Relaxed structures from a DFT study of these cases:
- HfCl4 adsorbed on a full inhibitor layer of pivalic acid (bound by tBuCOOH + NH2* → C5H9O2* + NH3; 3.4 per nm²) on amorphous Si3N4 with 4.3 NH2 and 4.3 NH per nm²
- the reaction N-H* + HfCl4 → N-HfCl3* + HCl at a full inhibitor layer of pivalic acid (bound by tBuCOOH + NH2* → C5H9O2* + NH3; 3.4 per nm²) on amorphous Si3N4 with 4.3 NH2 and 4.3 NH per nm²
- the reaction [C5H9O2]* + HfCl4 → Cl* + [C5H9O2]HfCl3 at a full inhibitor layer of pivalic acid (bound by tBuCOOH + NH2* → C5H9O2* + NH3; 3.4 per nm²) on amorphous Si3N4 with 4.3 NH2 and 4.3 NH per nm²
- HfCl4 adsorbed on a full inhibitor layer of pivalic acid (bound by tBuCOOH + NH2* → C5H9O2* + NH3; 3.4 per nm²), less one molecule per cell, on amorphous Si3N4 with 4.3 NH2 and 4.3 NH per nm²
- the reaction N-H* + HfCl4 → N-HfCl3* + HCl at a full inhibitor layer of pivalic acid (bound by tBuCOOH + NH2* → C5H9O2* + NH3; 3.4 per nm²), less one molecule per cell, on amorphous Si3N4 with 4.3 NH2 and 4.3 NH per nm²
- the reaction [C5H9O2]* + HfCl4 → Cl* + [C5H9O2]HfCl3 at a full inhibitor layer of pivalic acid (bound by tBuCOOH + NH2* → C5H9O2* + NH3; 3.4 per nm²), less one molecule per cell, on amorphous Si3N4 with 4.3 NH2 and 4.3 NH per nm²

They can include metastable forms and reference structures, such as a clean host or a free molecule. Learned potentials proposed many of the starting structures, and made any amorphous part.

A slab (C20Cl4H56HfN42O8Si31), relaxed in r2SCAN+rVV10 with the first 39 atoms held:
162
Lattice="10.7284 0 0 0.5929 10.8538 0 0 0 30" pbc="T T F"
H 2.188 4.547 6
H 5.754 2.33 6.18
H 10.494 4.261 6.169
H 3.997 7.335 6.398
H 6.981 8.052 6.418
H 3.483 2.948 6.589
H 6.258 10.457 6.727
H 5.228 4.859 6.786
Si 1.007 4.577 6.898
H 1.956 8.568 7.009
H 10.335 1.802 7.178
N 3.734 6.919 7.282
Si 5.192 1.868 7.478
N 3.711 2.662 7.536
N 8.811 6.255 7.483
H 2.967 10.382 7.474
N 5.474 0.144 7.553
H 8.732 0.884 7.606
H 11.187 8.916 7.608
N 0.959 6.191 7.706
Si 7.428 7.49 7.714
N 8.138 0.096 7.828
Si 4.791 5.75 7.882
Si 2.231 7.385 7.867
N 10.335 8.554 8.019
N 1.193 3.546 8.275
Si 10.277 6.88 8.401
N 3.258 10.443 8.433
Si 10.619 2.415 8.501
N 6.178 6.616 8.522
Si 6.697 0.455 8.707
N 6.376 2.136 8.839
Si 2.889 3.427 8.774
Si 9.291 9.658 8.783
Si 8.696 4.95 8.914
N 7.897 8.588 8.904
N 9.094 3.269 8.985
N 3.942 4.813 9.137
N 2.371 7.853 9.543
N 0.559 1.149 9.549
Si 2.277 0.804 9.611
Si 3.483 9.261 9.636
Si 7.49 3.033 9.838
N 9.785 5.975 9.789
N 7.274 4.742 9.893
N 3.082 2.281 10.015
N 4.986 8.642 10.011
Si 6.641 8.922 10.039
Si 6.419 6.199 10.216
N 7.113 10.534 10.337
N 9.66 10.556 10.281
Si 3.929 5.08 10.834
N 3.436 10.57 10.799
Si 10.54 0.276 10.874
Si 1.98 7.062 11.107
N 7.006 7.594 11.118
N 5.004 6.281 11.23
N 2.308 5.329 11.312
N 7.753 2.468 11.467
Si 10.025 5.759 11.451
Si 8.457 10.327 11.475
Si 3.66 2.455 11.644
Si 4.727 7.94 11.62
N 0.978 9.686 11.569
N 4.653 3.799 11.667
N 0.397 7.043 11.747
N 10.507 4.104 11.76
N 3.055 8.007 12.112
N 4.754 1.261 12.196
N 10.494 1.368 12.245
Si 9.421 2.771 12.271
Si 1.41 4.227 12.331
N 8.991 8.838 12.251
Si 4.388 10.705 12.251
Si 10.659 8.574 12.39
Si 6.465 1.685 12.509
N 8.731 6.044 12.545
Si 7.944 7.531 12.528
N 2.213 2.708 12.608
H 4.949 4.11 12.588
N 5.289 9.284 12.594
Si 2.156 9.364 12.8
N 7.441 0.351 12.867
Si 1.272 1.367 13.204
H 8.545 5.299 13.215
N 2.945 10.831 13.292
H 5.483 9.149 13.576
H 7.98 10.672 13.725
N 0.886 8.806 13.828
O 6.289 2.622 13.913
N 9.036 3.288 13.862
O 1.112 4.82 13.896
O 7.084 7.646 13.983
H 8.423 2.714 14.419
H 9.863 3.511 14.404
O 2.976 5.953 14.414
H 1.017 8.092 14.525
C 1.876 5.555 14.714
O 0.673 1.555 14.759
H 5.086 4.607 15.026
O 5.756 0.787 15.096
C 5.92 1.985 15.055
C 7.511 8.337 15.08
O 8.579 8.897 15.112
H 4.702 7.934 15.163
H 9.891 5.598 15.353
H 3.8 3.499 15.517
H 10.393 7.28 15.524
H 5.031 9.663 15.538
H 7.458 4.205 15.721
C 4.725 3.977 15.839
C 1.429 1.379 15.867
O 2.619 1.571 15.868
C 5.117 8.633 15.894
H 6.236 6.153 16.035
C 10.492 6.283 15.952
H 0.763 9.863 16.002
C 1.214 5.798 16.073
H 9.411 1.021 16.165
C 5.76 2.922 16.235
H 0.572 3.741 16.285
H 2.184 7.735 16.295
C 6.56 8.282 16.27
C 7.109 3.579 16.543
H 4.511 4.62 16.695
H 7.862 2.819 16.756
C 1.193 4.46 16.82
C 2.057 6.805 16.847
C 6.603 6.843 16.789
H 4.506 8.555 16.797
H 2.189 4.036 16.94
H 2.318 9.828 16.866
C 1.283 10.175 16.909
H 10.062 6.327 16.958
H 7.093 10.258 16.969
C 0.653 0.849 17.066
C 9.927 1.312 17.082
H 3.053 6.411 17.052
H 7.618 6.553 17.069
H 9.86 2.395 17.203
H 4.394 1.58 17.257
C 7.072 9.237 17.345
H 7.004 4.2 17.434
C 5.309 2.131 17.46
H 5.965 6.759 17.674
H 8.08 8.964 17.664
H 6.083 1.427 17.772
H 0.757 4.614 17.812
H 1.55 7.046 17.786
H 0.797 9.713 17.773
H 9.409 0.849 17.926
H 6.405 9.194 18.21
H 5.132 2.825 18.285
H 2.401 0.893 18.352
C 1.368 1.242 18.358
H 1.376 2.324 18.503
H 0.854 0.786 19.207
Cl 3.527 8.722 19.648
Cl 3.584 4.925 19.732
Cl 11.04 6.783 20.32
Hf 2.605 6.829 20.582
Cl 3.042 6.884 22.836

A slab (C20Cl4H56HfN42O8Si31), relaxed in r2SCAN+rVV10 with the first 39 atoms held:
162
Lattice="10.7284 0 0 0.5929 10.8538 0 0 0 30" pbc="T T F"
H 2.188 4.547 6
H 5.754 2.33 6.18
H 10.494 4.261 6.169
H 3.997 7.335 6.398
H 6.981 8.052 6.418
H 3.483 2.948 6.589
H 6.258 10.457 6.727
H 5.228 4.859 6.786
Si 1.007 4.577 6.898
H 1.956 8.568 7.009
H 10.335 1.802 7.178
N 3.734 6.919 7.282
Si 5.192 1.868 7.478
N 3.711 2.662 7.536
N 8.811 6.255 7.483
H 2.967 10.382 7.474
N 5.474 0.144 7.553
H 8.732 0.884 7.606
H 11.187 8.916 7.608
N 0.959 6.191 7.706
Si 7.428 7.49 7.714
N 8.138 0.096 7.828
Si 4.791 5.75 7.882
Si 2.231 7.385 7.867
N 10.335 8.554 8.019
N 1.193 3.546 8.275
Si 10.277 6.88 8.401
N 3.258 10.443 8.433
Si 10.619 2.415 8.501
N 6.178 6.616 8.522
Si 6.697 0.455 8.707
N 6.376 2.136 8.839
Si 2.889 3.427 8.774
Si 9.291 9.658 8.783
Si 8.696 4.95 8.914
N 7.897 8.588 8.904
N 9.094 3.269 8.985
N 3.942 4.813 9.137
N 2.371 7.853 9.543
N 0.558 1.148 9.547
Si 2.276 0.804 9.61
Si 3.483 9.261 9.635
Si 7.489 3.032 9.838
N 9.786 5.975 9.789
N 7.274 4.743 9.893
N 3.08 2.282 10.016
N 4.986 8.642 10.01
Si 6.641 8.922 10.038
Si 6.42 6.2 10.216
N 7.114 10.534 10.337
N 9.66 10.556 10.281
Si 3.931 5.08 10.834
N 3.434 10.57 10.798
Si 10.54 0.278 10.874
Si 1.981 7.062 11.108
N 7.007 7.594 11.114
N 5.005 6.281 11.23
N 2.311 5.33 11.319
N 7.752 2.469 11.468
Si 10.025 5.759 11.451
Si 8.458 10.326 11.474
Si 3.66 2.456 11.645
Si 4.726 7.941 11.619
N 0.977 9.689 11.572
N 4.654 3.798 11.666
N 0.399 7.043 11.747
N 10.508 4.106 11.765
N 3.055 8.008 12.112
N 4.755 1.261 12.193
N 10.496 1.371 12.242
N 8.993 8.837 12.249
Si 4.387 10.706 12.247
Si 9.421 2.772 12.272
Si 1.411 4.231 12.341
Si 10.662 8.574 12.391
Si 6.466 1.682 12.508
N 8.73 6.045 12.542
Si 7.943 7.533 12.523
N 2.216 2.71 12.614
H 4.961 4.106 12.583
N 5.288 9.286 12.591
Si 2.157 9.365 12.8
N 7.443 0.349 12.866
Si 1.273 1.367 13.203
H 8.534 5.298 13.206
N 2.946 10.832 13.29
H 5.476 9.153 13.574
H 7.982 10.669 13.723
N 0.89 8.799 13.829
O 6.284 2.611 13.917
N 9.031 3.287 13.863
O 1.109 4.81 13.908
O 7.078 7.648 13.971
H 8.441 2.695 14.427
H 9.859 3.53 14.395
O 2.925 5.999 14.47
H 1.042 8.069 14.507
O 0.662 1.552 14.75
C 1.835 5.56 14.75
H 4.962 4.54 14.986
O 5.745 0.769 15.089
C 5.897 1.969 15.051
H 4.643 7.977 15.129
C 7.464 8.37 15.063
O 8.504 8.982 15.098
H 9.851 5.654 15.254
H 3.712 3.407 15.517
H 10.38 7.313 15.547
H 4.982 9.692 15.557
H 7.376 4.21 15.7
C 4.627 3.918 15.815
C 1.356 1.313 15.886
H 6.14 6.168 15.913
C 10.431 6.291 15.923
C 5.065 8.652 15.879
H 9.335 0.794 15.961
O 2.55 1.462 15.954
H 0.819 9.74 16.005
C 1.136 5.768 16.098
C 5.697 2.904 16.226
H 0.45 3.709 16.229
C 6.506 8.276 16.243
H 2.103 7.682 16.439
C 7.017 3.614 16.538
H 4.406 4.578 16.658
C 6.533 6.815 16.693
H 7.782 2.89 16.819
C 1.053 4.411 16.806
H 4.454 8.542 16.779
C 9.761 1.172 16.892
H 9.647 2.256 16.924
H 9.945 6.292 16.902
H 7.548 6.496 16.938
C 1.963 6.728 16.944
C 1.222 10.11 16.948
C 0.501 0.784 17.032
H 2.036 3.97 16.966
H 2.27 9.815 17.033
H 7.036 10.218 17.033
H 2.953 6.318 17.149
H 4.381 1.509 17.247
H 6.859 4.279 17.391
C 7.023 9.18 17.359
C 5.265 2.106 17.454
H 5.911 6.7 17.584
H 9.192 0.749 17.724
H 8.035 8.898 17.656
H 6.068 1.444 17.786
H 0.572 4.554 17.778
H 0.663 9.657 17.771
H 1.455 6.913 17.894
H 6.365 9.091 18.227
H 5.042 2.801 18.267
H 2.128 1.012 18.449
C 1.07 1.262 18.368
H 0.962 2.34 18.49
H 0.532 0.773 19.183
Cl 8.986 6.421 19.641
Cl 8.384 2.722 19.991
Cl 5.47 5.141 20.13
Hf 7.689 4.81 20.658
Cl 7.941 4.984 22.937

A slab (C20Cl4H56HfN42O8Si31), relaxed in r2SCAN+rVV10 with the first 39 atoms held:
162
Lattice="10.7284 0 0 0.5929 10.8538 0 0 0 30" pbc="T T F"
H 2.188 4.547 6
H 5.754 2.33 6.18
H 10.494 4.261 6.169
H 3.997 7.335 6.398
H 6.981 8.052 6.418
H 3.483 2.948 6.589
H 6.258 10.457 6.727
H 5.228 4.859 6.786
Si 1.007 4.577 6.898
H 1.956 8.568 7.009
H 10.335 1.802 7.178
N 3.734 6.919 7.282
Si 5.192 1.868 7.478
N 3.711 2.662 7.536
N 8.811 6.255 7.483
H 2.967 10.382 7.474
N 5.474 0.144 7.553
H 8.732 0.884 7.606
H 11.187 8.916 7.608
N 0.959 6.191 7.706
Si 7.428 7.49 7.714
N 8.138 0.096 7.828
Si 4.791 5.75 7.882
Si 2.231 7.385 7.867
N 10.335 8.554 8.019
N 1.193 3.546 8.275
Si 10.277 6.88 8.401
N 3.258 10.443 8.433
Si 10.619 2.415 8.501
N 6.178 6.616 8.522
Si 6.697 0.455 8.707
N 6.376 2.136 8.839
Si 2.889 3.427 8.774
Si 9.291 9.658 8.783
Si 8.696 4.95 8.914
N 7.897 8.588 8.904
N 9.094 3.269 8.985
N 3.942 4.813 9.137
N 2.371 7.853 9.543
Si 2.276 0.801 9.614
N 0.555 1.146 9.551
Si 3.483 9.26 9.635
Si 7.486 3.034 9.839
N 9.799 5.966 9.781
N 7.268 4.74 9.88
N 3.087 2.277 10.007
N 4.981 8.639 10.021
Si 6.636 8.922 10.033
Si 6.421 6.198 10.216
N 7.107 10.532 10.335
N 9.649 10.549 10.29
Si 3.932 5.086 10.837
N 3.439 10.566 10.803
Si 10.53 0.276 10.875
Si 1.973 7.07 11.114
N 7.018 7.598 11.103
N 5.009 6.286 11.233
N 2.315 5.344 11.323
Si 10.037 5.749 11.438
N 7.746 2.473 11.476
Si 8.443 10.324 11.481
Si 3.659 2.46 11.634
Si 4.718 7.94 11.634
N 0.974 9.688 11.568
N 4.65 3.806 11.682
N 10.536 4.111 11.777
N 0.387 7.052 11.755
N 3.047 8.005 12.135
N 4.755 1.266 12.177
N 10.478 1.374 12.242
Si 9.422 2.792 12.272
N 8.979 8.848 12.297
Si 4.394 10.708 12.257
Si 1.432 4.241 12.358
N 8.68 5.979 12.446
Si 10.653 8.582 12.41
Si 6.449 1.697 12.509
Si 7.965 7.495 12.49
N 2.211 2.706 12.585
H 4.871 4.131 12.622
N 5.286 9.278 12.613
Si 2.15 9.379 12.804
N 7.411 0.351 12.872
Si 1.264 1.379 13.175
H 8.633 5.319 13.223
N 2.948 10.846 13.289
H 5.581 9.156 13.573
H 7.856 10.637 13.694
N 9.017 3.328 13.843
N 0.873 8.849 13.837
O 1.182 4.826 13.941
O 6.307 2.566 13.971
O 7.137 7.618 13.979
H 8.279 2.858 14.339
H 9.811 3.496 14.447
O 3.285 5.317 14.529
H 0.951 8.165 14.569
O 0.709 1.538 14.746
C 2.124 5.165 14.837
O 5.475 0.76 15.022
O 9.121 7.426 14.991
C 5.916 1.887 15.079
C 7.923 7.601 15.075
H 6.693 4.56 15.533
O 2.589 2.22 15.735
H 4.955 4.328 15.738
H 5.276 8.505 15.677
C 1.603 1.525 15.761
H 2.847 9.777 15.832
H 11.076 10.278 15.845
H 10.204 5.09 15.863
H 5.409 6.762 15.92
H 0.461 7.239 15.966
H 2.239 7.472 16.128
H 7.155 10.041 16.064
H 8.355 2.817 16.204
C 5.929 4.129 16.184
H 0.332 3.609 16.349
C 1.588 5.394 16.262
C 5.713 7.732 16.313
C 6.157 2.635 16.385
C 7.232 7.881 16.398
C 0.257 4.685 16.51
C 1.37 6.901 16.463
H 9.855 0.739 16.848
C 7.601 2.363 16.845
C 7.599 9.33 16.761
H 8.683 9.458 16.773
C 2.937 10.3 16.786
C 11.209 10.814 16.786
C 1.286 0.559 16.897
H 7.789 1.291 16.91
H 3.947 10.706 16.856
H 4.192 2.15 17.156
H 2.903 3.903 17.161
H 5.97 4.632 17.153
H 3.555 5.545 17.156
H 7.712 5.905 17.21
C 2.648 4.953 17.273
H 5.284 7.853 17.311
C 5.231 2.069 17.461
H 10.678 4.85 17.546
C 7.846 6.957 17.457
H 1.238 7.094 17.531
H 5.453 1.017 17.643
H 8.915 7.15 17.55
H 2.778 9.581 17.594
H 11.052 10.117 17.615
H 7.726 2.788 17.845
H 7.209 9.554 17.757
C 1.448 1.287 18.236
H 2.448 1.703 18.346
H 0.722 2.097 18.337
H 2.259 5.118 18.281
H 5.383 2.622 18.391
H 7.369 7.149 18.421
H 1.277 0.577 19.049
Cl 5.13 9.873 19.933
Cl 4.891 6.115 20.009
Cl 1.764 8.218 20.201
Hf 3.984 8.076 20.8
Cl 4.146 8.11 23.093

A slab (C15Cl4H49HfN43O6Si31), relaxed in r2SCAN+rVV10 with the first 39 atoms held:
149
Lattice="10.7284 0 0 0.5929 10.8538 0 0 0 27.5" pbc="T T F"
H 2.188 4.547 6
H 5.754 2.33 6.18
H 10.494 4.261 6.169
H 3.997 7.335 6.398
H 6.981 8.052 6.417
H 3.483 2.948 6.589
H 6.258 10.457 6.727
H 5.228 4.859 6.786
Si 1.007 4.577 6.898
H 1.956 8.568 7.009
H 10.335 1.802 7.178
N 3.734 6.919 7.282
Si 5.192 1.868 7.478
N 3.711 2.662 7.536
N 8.811 6.255 7.483
H 2.967 10.382 7.474
N 5.474 0.144 7.553
H 8.732 0.884 7.605
H 11.187 8.916 7.608
N 0.959 6.191 7.706
Si 7.428 7.49 7.714
N 8.138 0.096 7.828
Si 4.791 5.75 7.882
Si 2.231 7.385 7.867
N 10.335 8.554 8.019
N 1.193 3.546 8.275
Si 10.277 6.88 8.401
N 3.258 10.443 8.433
Si 10.619 2.415 8.501
N 6.178 6.616 8.522
Si 6.697 0.455 8.707
N 6.376 2.136 8.839
Si 2.889 3.427 8.774
Si 9.291 9.658 8.783
Si 8.696 4.95 8.914
N 7.897 8.588 8.904
N 9.094 3.269 8.985
N 3.942 4.813 9.137
N 2.371 7.853 9.543
Si 2.266 0.796 9.619
N 0.544 1.139 9.553
Si 3.484 9.261 9.637
Si 7.5 3.028 9.834
N 9.806 5.958 9.777
N 7.269 4.737 9.879
N 3.06 2.273 10.017
N 4.98 8.638 10.031
Si 6.638 8.919 10.035
Si 6.418 6.191 10.214
N 7.094 10.533 10.338
N 9.638 10.549 10.302
Si 3.923 5.085 10.829
N 3.436 10.564 10.812
Si 10.525 0.268 10.878
Si 1.966 7.069 11.109
N 7.02 7.589 11.095
N 5.009 6.276 11.237
N 2.303 5.341 11.306
N 7.809 2.458 11.448
Si 10.048 5.749 11.432
Si 8.419 10.358 11.498
Si 3.657 2.44 11.641
N 4.632 3.782 11.605
Si 4.715 7.929 11.636
N 0.972 9.678 11.563
N 11.108 7.06 11.749
N 10.55 4.114 11.795
N 3.042 7.989 12.142
N 4.751 1.262 12.239
N 10.496 1.359 12.261
Si 9.442 2.781 12.258
N 8.954 8.87 12.312
Si 4.4 10.697 12.268
Si 1.449 4.235 12.356
N 8.694 5.986 12.438
Si 10.631 8.589 12.404
H 5.017 4.045 12.508
Si 7.958 7.499 12.485
Si 6.463 1.791 12.55
N 2.211 2.685 12.635
N 5.285 9.258 12.631
Si 2.14 9.357 12.807
N 7.398 0.4 12.895
Si 1.275 1.34 13.202
H 8.64 5.34 13.22
N 2.94 10.817 13.308
H 5.5 9.114 13.612
H 7.839 10.68 13.714
N 6.251 2.914 13.802
N 0.853 8.848 13.833
N 9.063 3.313 13.855
O 1.289 4.86 13.936
H 6.913 3.645 13.999
O 7.119 7.49 13.961
H 9.886 3.648 14.344
O 3.496 5.007 14.29
H 5.451 2.897 14.412
H 8.572 2.666 14.454
H 0.9 8.176 14.58
C 2.366 5.043 14.727
O 0.628 1.484 14.794
O 9.105 7.457 14.993
C 7.901 7.324 15.055
H 6.073 5.301 15.284
H 8.865 1.027 15.384
Cl 4.98 0.46 15.554
H 5.186 7.579 15.643
H 0.484 6.789 15.808
H 10.447 9.684 15.801
H 7.681 4.825 15.898
C 0.868 0.972 15.97
H 2.146 7.456 15.967
H 10.79 4.358 16.133
C 6.787 5.421 16.101
C 2.026 5.297 16.192
C 1.439 6.705 16.329
C 7.152 6.902 16.298
O 2.028 0.743 16.355
C 9.119 1.34 16.398
H 9.198 2.428 16.445
C 5.892 7.746 16.46
H 6.154 8.805 16.491
H 1.384 3.274 16.638
C 0.993 4.289 16.696
H 4.007 5.973 16.701
C 10.772 9.99 16.793
C 10.401 0.661 16.863
H 3.789 4.235 16.887
H 6.325 5.038 17.014
C 3.307 5.204 17.011
H 8.303 1.034 17.057
H 0.945 9.442 17.063
H 8.979 6.496 17.406
H 1.264 6.913 17.388
H 5.404 7.5 17.402
C 8.056 7.065 17.517
H 9.99 9.745 17.515
Hf 3.768 0.301 17.577
H 0.775 4.499 17.746
H 8.316 8.114 17.668
H 3.079 5.341 18.07
C 10.703 1.056 18.312
Cl 3.292 9.181 18.255
H 0.199 2.119 18.409
H 7.529 6.715 18.406
H 0.807 0.487 18.723
Cl 3.289 2.23 18.796
Cl 6.335 10.694 18.79
H 9.82 0.834 18.913

A slab (C15Cl4H49HfN43O6Si31), relaxed in r2SCAN+rVV10 with the first 39 atoms held:
149
Lattice="10.7284 0 0 0.5929 10.8538 0 0 0 27.5" pbc="T T F"
H 2.188 4.547 6
H 5.754 2.33 6.18
H 10.494 4.261 6.169
H 3.997 7.335 6.398
H 6.981 8.052 6.417
H 3.483 2.948 6.589
H 6.258 10.457 6.727
H 5.228 4.859 6.786
Si 1.007 4.577 6.898
H 1.956 8.568 7.009
H 10.335 1.802 7.178
N 3.734 6.919 7.282
Si 5.192 1.868 7.478
N 3.711 2.662 7.536
N 8.811 6.255 7.483
H 2.967 10.382 7.474
N 5.474 0.144 7.553
H 8.732 0.884 7.605
H 11.187 8.916 7.608
N 0.959 6.191 7.706
Si 7.428 7.49 7.714
N 8.138 0.096 7.828
Si 4.791 5.75 7.882
Si 2.231 7.385 7.867
N 10.335 8.554 8.019
N 1.193 3.546 8.275
Si 10.277 6.88 8.401
N 3.258 10.443 8.433
Si 10.619 2.415 8.501
N 6.178 6.616 8.522
Si 6.697 0.455 8.707
N 6.376 2.136 8.839
Si 2.889 3.427 8.774
Si 9.291 9.658 8.783
Si 8.696 4.95 8.914
N 7.897 8.588 8.904
N 9.094 3.269 8.985
N 3.942 4.813 9.137
N 2.371 7.853 9.543
Si 2.255 0.792 9.619
N 0.532 1.133 9.556
Si 3.486 9.261 9.636
Si 7.502 3.028 9.836
N 9.811 5.953 9.78
N 7.273 4.739 9.888
N 3.055 2.267 10.009
N 4.977 8.63 10.028
Si 6.634 8.916 10.032
Si 6.418 6.193 10.21
N 7.089 10.53 10.336
N 9.626 10.52 10.324
Si 3.924 5.094 10.825
N 3.423 10.56 10.813
Si 10.51 0.27 10.889
Si 1.967 7.077 11.105
N 7.045 7.581 11.073
N 5.013 6.283 11.243
N 2.303 5.35 11.296
Si 10.058 5.754 11.439
N 7.814 2.462 11.45
Si 8.397 10.35 11.52
Si 3.65 2.442 11.631
N 4.63 3.783 11.59
Si 4.709 7.936 11.646
N 0.956 9.689 11.599
N 11.108 7.074 11.739
N 10.556 4.124 11.826
N 3.036 7.996 12.145
N 4.737 1.27 12.239
N 10.488 1.366 12.262
Si 9.437 2.785 12.277
Si 4.388 10.703 12.267
Si 1.464 4.244 12.359
Si 10.626 8.586 12.417
N 8.938 8.863 12.388
Si 6.448 1.803 12.539
H 4.964 4.06 12.507
N 8.745 6.019 12.492
Si 7.93 7.487 12.494
N 2.207 2.688 12.615
N 5.275 9.274 12.615
Si 2.136 9.359 12.825
N 7.345 0.396 12.896
Si 1.272 1.353 13.202
H 8.611 5.31 13.209
N 2.931 10.824 13.313
H 5.673 9.223 13.55
H 7.754 10.683 13.718
N 6.284 2.953 13.779
H 6.821 3.803 13.777
N 9.052 3.317 13.872
O 1.4 4.884 13.939
O 7.018 7.365 13.881
N 0.857 8.815 13.86
O 3.628 4.925 14.211
H 5.456 3.014 14.349
H 8.419 2.777 14.447
H 9.872 3.58 14.406
H 0.977 8.104 14.565
C 2.518 5.001 14.689
H 8.97 0.868 14.828
O 0.658 1.556 14.778
C 7.083 7.971 15.085
H 7.677 5.143 15.187
O 6.858 9.154 15.201
H 9.929 10.051 15.191
H 9.435 6.77 15.262
C 9.083 0.157 15.641
H 6.015 5.533 15.64
Cl 4.744 1.144 15.77
H 0.787 6.808 15.819
C 0.736 0.903 15.915
H 2.472 7.405 15.897
C 7.056 5.603 15.956
H 10.958 4.448 16.122
H 8.129 0.068 16.167
C 2.244 5.254 16.165
C 7.492 7.047 16.217
C 9.029 7.103 16.224
C 1.752 6.695 16.308
O 1.829 0.621 16.414
H 9.392 8.11 16.435
C 10.159 0.599 16.63
H 9.503 2.691 16.598
H 1.477 3.272 16.584
C 1.16 4.309 16.673
H 4.259 5.838 16.696
H 3.976 4.096 16.798
H 7.176 5.018 16.872
C 3.529 5.077 16.967
H 9.404 6.429 16.999
H 0.66 9.467 17.243
C 9.702 1.9 17.322
H 1.623 6.932 17.366
C 6.951 7.568 17.544
H 5.864 7.495 17.583
Hf 3.591 0.427 17.677
H 0.969 4.505 17.73
H 7.218 8.613 17.699
C 10.977 10.375 17.688
H 8.772 1.681 17.85
Cl 3.607 9.03 17.937
H 10.439 2.254 18.044
H 3.309 5.178 18.031
H 10.016 10.134 18.147
H 7.362 6.975 18.363
H 0.927 10.707 18.473
Cl 5.552 0.294 18.971
Cl 2.542 2.003 19.062

A slab (C15Cl4H49HfN43O6Si31), relaxed in r2SCAN+rVV10 with the first 39 atoms held:
149
Lattice="10.7284 0 0 0.5929 10.8538 0 0 0 27.5" pbc="T T F"
H 2.188 4.547 6
H 5.754 2.33 6.18
H 10.494 4.261 6.169
H 3.997 7.335 6.398
H 6.981 8.052 6.417
H 3.483 2.948 6.589
H 6.258 10.457 6.727
H 5.228 4.859 6.786
Si 1.007 4.577 6.898
H 1.956 8.568 7.009
H 10.335 1.802 7.178
N 3.734 6.919 7.282
Si 5.192 1.868 7.478
N 3.711 2.662 7.536
N 8.811 6.255 7.483
H 2.967 10.382 7.474
N 5.474 0.144 7.553
H 8.732 0.884 7.605
H 11.187 8.916 7.608
N 0.959 6.191 7.706
Si 7.428 7.49 7.714
N 8.138 0.096 7.828
Si 4.791 5.75 7.882
Si 2.231 7.385 7.867
N 10.335 8.554 8.019
N 1.193 3.546 8.275
Si 10.277 6.88 8.401
N 3.258 10.443 8.433
Si 10.619 2.415 8.501
N 6.178 6.616 8.522
Si 6.697 0.455 8.707
N 6.376 2.136 8.839
Si 2.889 3.427 8.774
Si 9.291 9.658 8.783
Si 8.696 4.95 8.914
N 7.897 8.588 8.904
N 9.094 3.269 8.985
N 3.942 4.813 9.137
N 2.371 7.853 9.543
Si 2.266 0.796 9.617
N 0.544 1.137 9.552
Si 3.484 9.26 9.636
Si 7.499 3.029 9.837
N 9.809 5.957 9.78
N 7.269 4.738 9.879
N 3.059 2.272 10.015
N 4.979 8.638 10.031
Si 6.636 8.919 10.033
Si 6.418 6.192 10.216
N 7.092 10.532 10.333
N 9.635 10.551 10.301
Si 3.921 5.088 10.828
N 3.436 10.563 10.81
Si 10.523 0.267 10.877
Si 1.96 7.071 11.109
N 7.019 7.593 11.098
N 5.008 6.279 11.236
N 2.296 5.342 11.293
Si 10.041 5.751 11.438
N 7.806 2.466 11.458
Si 8.414 10.358 11.494
Si 3.655 2.445 11.638
N 4.631 3.786 11.605
Si 4.711 7.93 11.637
N 0.967 9.678 11.569
N 10.539 4.12 11.824
N 11.104 7.061 11.761
N 3.039 7.99 12.141
N 4.746 1.266 12.236
N 10.494 1.36 12.256
Si 9.436 2.778 12.273
N 8.955 8.875 12.314
Si 4.398 10.699 12.264
Si 1.449 4.245 12.357
N 8.676 5.982 12.433
Si 10.631 8.591 12.418
Si 6.454 1.794 12.55
H 5.014 4.047 12.511
Si 7.957 7.506 12.489
N 2.209 2.695 12.63
N 5.282 9.259 12.633
Si 2.141 9.361 12.806
N 7.376 0.397 12.884
Si 1.276 1.347 13.192
H 8.642 5.358 13.233
N 2.939 10.823 13.299
H 5.483 9.115 13.617
H 7.806 10.675 13.699
N 6.236 2.913 13.805
N 0.861 8.857 13.845
N 9.067 3.262 13.896
O 1.326 4.891 13.928
O 7.159 7.507 13.993
H 6.932 3.596 14.053
O 3.538 5.089 14.227
H 5.461 2.852 14.446
H 9.89 3.613 14.375
H 8.607 2.586 14.492
H 0.916 8.179 14.587
C 2.419 5.099 14.691
H 9.056 0.664 14.759
O 0.661 1.512 14.781
O 9.191 7.433 14.931
C 7.987 7.325 15.049
H 6.112 5.368 15.322
H 9.873 9.883 15.344
Cl 4.825 0.46 15.596
C 9.096 0.056 15.659
H 7.724 4.816 15.85
H 5.352 7.725 15.807
C 0.753 0.834 15.896
H 0.615 6.887 15.873
H 2.302 7.5 15.97
H 10.817 4.551 16.113
C 6.864 5.441 16.11
H 8.126 0.109 16.166
C 2.108 5.335 16.164
C 7.303 6.9 16.327
O 1.855 0.529 16.373
C 1.589 6.765 16.35
H 9.523 2.631 16.55
H 1.332 3.334 16.478
C 10.179 0.536 16.627
C 1.028 4.368 16.636
C 6.093 7.786 16.608
H 4.133 5.888 16.672
H 6.398 8.827 16.729
H 3.818 4.158 16.813
H 6.432 5.053 17.034
C 3.391 5.151 16.968
C 9.727 1.856 17.288
H 9.161 6.343 17.311
H 0.644 9.413 17.302
H 1.463 6.957 17.418
C 8.296 6.984 17.483
H 5.62 7.471 17.538
Hf 3.605 0.302 17.626
H 8.655 8.006 17.617
H 0.857 4.504 17.706
C 10.991 10.347 17.718
H 8.804 1.651 17.834
H 10.472 2.228 17.993
H 3.18 5.27 18.032
H 10.03 10.145 18.196
Cl 3.439 9.07 18.33
H 7.805 6.669 18.405
H 0.953 10.694 18.486
Cl 2.719 2.11 18.826
Cl 5.614 0.25 18.861
